Relaxed structures from a DFT study of C on O's site next to C on Si's site in SiO2 (P3221)

They can include metastable forms, forms that only their symmetry keeps from distorting, and reference structures, such as a clean host or a free molecule. Many lattices were held, and may come from another functional. Learned potentials proposed many of the starting structures, and made any amorphous part.

A supercell with the defect (2 C, 95 O and 47 Si atoms, charge +1, net moment 1 μB), relaxed in HSE06:
144
Lattice="-12.2981 4.2602 0 -2.4596 -12.7805 0 7.3788 4.2602 10.8321" pbc="T T T"
Si -5.985 -10.525 0.023
Si -8.807 -6.325 0.005
Si -6.113 -2.016 0.007
Si -1.141 -1.998 0.007
Si -8.526 2.295 0.033
O -4.472 -10.341 0.62
O -7.057 2.546 0.65
O -10.239 -6.708 0.675
O -9.624 -1.749 0.683
O -4.681 -1.724 0.686
O -11.989 2.509 0.673
O -2.382 -6.063 0.763
O -4.98 -6.706 0.914
C -13.146 -6.528 0.911
O -7.611 -6.181 1.063
O -7.154 -2.564 1.113
O -12.152 -2.477 1.057
O -2.184 -2.454 1.14
O -9.519 1.804 1.2
O -4.563 1.795 1.176
O -1.923 -10.73 1.692
Si -11.417 -6.619 1.758
Si -1.255 -6.511 1.818
Si -8.588 -2.294 1.795
Si -3.629 -2.221 1.802
Si -10.988 1.994 1.834
Si -6.043 2.008 1.798
Si -3.577 -10.682 1.918
Si -6.262 -6.549 1.867
O -9.174 -3.664 2.407
O -4.134 -3.613 2.429
O -11.497 0.587 2.425
O -6.599 0.627 2.417
O -1.713 -7.893 2.505
O -1.573 0.673 2.49
O -11.486 -7.967 2.624
O -6.488 -7.965 2.598
O -11.167 -5.359 2.738
O -1.125 -5.377 2.948
O -3.706 -9.526 3.021
O -5.991 -5.401 2.962
O -8.427 -1.189 2.959
O 1.354 -1.18 3.03
O -3.493 -1.095 2.953
O -5.985 3.104 2.979
Si -10.178 -4.311 3.49
Si -0.156 -4.265 3.583
Si -5.061 -4.248 3.582
Si -7.507 -0.028 3.584
Si -2.546 0.021 3.615
Si -7.517 -8.568 3.684
Si -2.657 -8.48 3.676
Si -10 4.171 3.75
O -11.101 -3.173 4.164
O -6.017 -3.116 4.213
O -1.07 -3.097 4.207
O -8.462 -7.405 4.263
O -8.474 1.067 4.268
O -3.492 1.151 4.262
O -3.53 -7.322 4.354
O 1.375 1.056 4.4
O -9.277 -4.984 4.646
O 0.749 -4.913 4.75
O -6.54 -0.615 4.742
O -1.724 -9.197 4.766
O -4.107 -4.812 4.755
O -1.604 -0.597 4.764
O -9.062 3.532 4.884
O -4.217 3.59 4.903
Si 1.222 -6.331 5.344
Si -8.612 -6.253 5.376
Si -6.059 -2.011 5.38
Si -1.087 -1.991 5.376
Si -3.625 -6.168 5.471
Si -8.521 2.138 5.472
Si -3.597 2.22 5.463
Si 1.296 2.257 5.475
O -9.577 -1.906 5.915
O -7.18 -5.882 6.037
O 0.384 -1.811 6
O -4.607 -1.822 6.054
O -7.048 2.334 6.088
O -2.14 2.53 6.068
O 2.758 2.584 6.064
O -2.193 -5.938 6.165
O -7.088 -2.499 6.527
O 0.258 -6.79 6.552
O -4.697 -6.602 6.595
O -2.086 -2.459 6.551
O -4.561 1.644 6.63
O -7.103 6.019 6.574
O 2.794 -2.617 6.658
O 0.319 1.818 6.677
Si -8.577 -2.311 7.1
Si -6.165 -6.362 7.199
Si -3.544 -2.258 7.18
Si 1.313 -2.299 7.225
Si 3.746 2.031 7.215
Si -1.164 -6.526 7.261
Si -6.016 1.937 7.255
Si -1.163 2.048 7.256
O -9.043 -3.66 7.835
O -3.953 -3.682 7.842
O 3.182 0.646 7.795
O -1.712 -7.914 7.868
O 0.743 -3.641 7.896
O -1.696 0.656 7.853
O -4.19 5.045 7.874
O -6.508 0.578 8.002
O 3.736 -5.38 8.204
O -6.063 -5.194 8.346
O 1.344 -1.14 8.346
O -5.961 3.136 8.327
O -3.527 -1.152 8.356
O 3.85 3.109 8.413
O -1.158 3.161 8.424
O -1.018 -5.477 8.476
Si -7.618 -0.077 8.943
Si 2.345 -8.53 9.023
Si -4.95 -4.224 8.961
Si -2.598 0.001 9.005
Si 2.294 0.001 8.968
Si -5.066 4.295 8.998
Si -0.182 4.279 9.049
Si -0.115 -4.295 9.091
O -5.742 -2.774 9.389
O 1.44 -7.383 9.696
O -3.566 1.08 9.706
O 1.396 1.12 9.69
O -6.021 5.369 9.716
O -1.079 5.462 9.686
O 3.84 -3.268 9.759
O -1.093 -3.21 9.76
O 3.298 -0.676 10.03
O -6.783 -0.967 10.127
O -1.616 -0.642 10.109
O -4.095 3.636 10.102
O 0.897 -4.874 10.213
O -4.211 -4.844 10.232
O 0.739 3.626 10.199
O 5.79 3.651 10.153
C -6.076 -2.008 10.352
Si 3.629 -2.04 10.8
Si -3.666 2.258 10.81
